Relaxed surfaces of Ga2O3 (R-3c)

Miller indices refer to the conventional cell with roughly a = 5.0 Å, c = 13.4 Å. A slab's termination, or an adsorbate's site, needn't be the most stable one. Unless it was free, the lattice is the bulk crystal's, which may come from another functional.

A (10-17) slab (24 Ga and 36 O atoms), relaxed in r2SCAN:
60
Lattice="4.9846 0 0 -2.4923 11.0241 0 0 0 25.344" pbc="T T F"
O 3.681 0.977 6.963
O 0.926 2.387 7.431
Ga 2.668 2.086 7.933
Ga 0.105 3.85 8.022
O 3.297 3.89 8.094
Ga -0.002 0.618 8.165
O 1.883 9.739 8.416
O 0.924 5.297 8.7
O 1.732 0.373 8.928
O 3.282 6.58 9.221
Ga 0.232 9.872 9.33
Ga 2.484 8.203 9.373
O 4.03 1.674 9.598
Ga 2.482 4.744 9.74
O 0.694 8.024 9.907
O 1.667 2.971 10.125
Ga -0.042 6.238 10.064
O -1.446 9.24 10.534
O -0.826 4.499 10.737
Ga 2.478 1.286 10.802
Ga -0.027 2.747 10.937
O 0.774 10.481 11.055
O 1.49 5.71 11.31
O 0.783 0.974 11.692
Ga 2.514 10.256 11.84
O -0.769 6.897 11.925
Ga -0.017 8.641 11.862
O 3.478 2.178 12.201
O 1.754 8.444 12.54
Ga 0.028 5.182 12.662
Ga 2.464 6.651 12.682
O 0.739 3.389 12.804
O -0.985 9.654 13.143
O 3.261 4.935 13.419
Ga -0.022 1.576 13.504
Ga 2.51 3.192 13.482
O 1.709 10.858 13.652
O 1.003 6.123 14.034
O 1.718 1.351 14.289
Ga 2.519 9.086 14.407
Ga 0.015 10.546 14.542
O 3.318 7.334 14.607
O 3.938 2.592 14.81
O 0.825 8.861 15.219
Ga 2.534 5.595 15.28
O 1.798 3.809 15.437
Ga 0.01 7.088 15.604
O -1.537 10.159 15.746
Ga 2.261 1.96 16.014
Ga 0.009 3.629 15.971
O -0.789 5.253 16.123
O 3.253 0.435 16.416
O 1.569 6.535 16.644
O 0.61 2.094 16.928
Ga 0.002 0.191 17.179
O -0.804 7.943 17.25
Ga 2.387 7.982 17.322
Ga -0.176 9.747 17.411
O 1.566 9.446 17.913
O -1.189 10.856 18.381
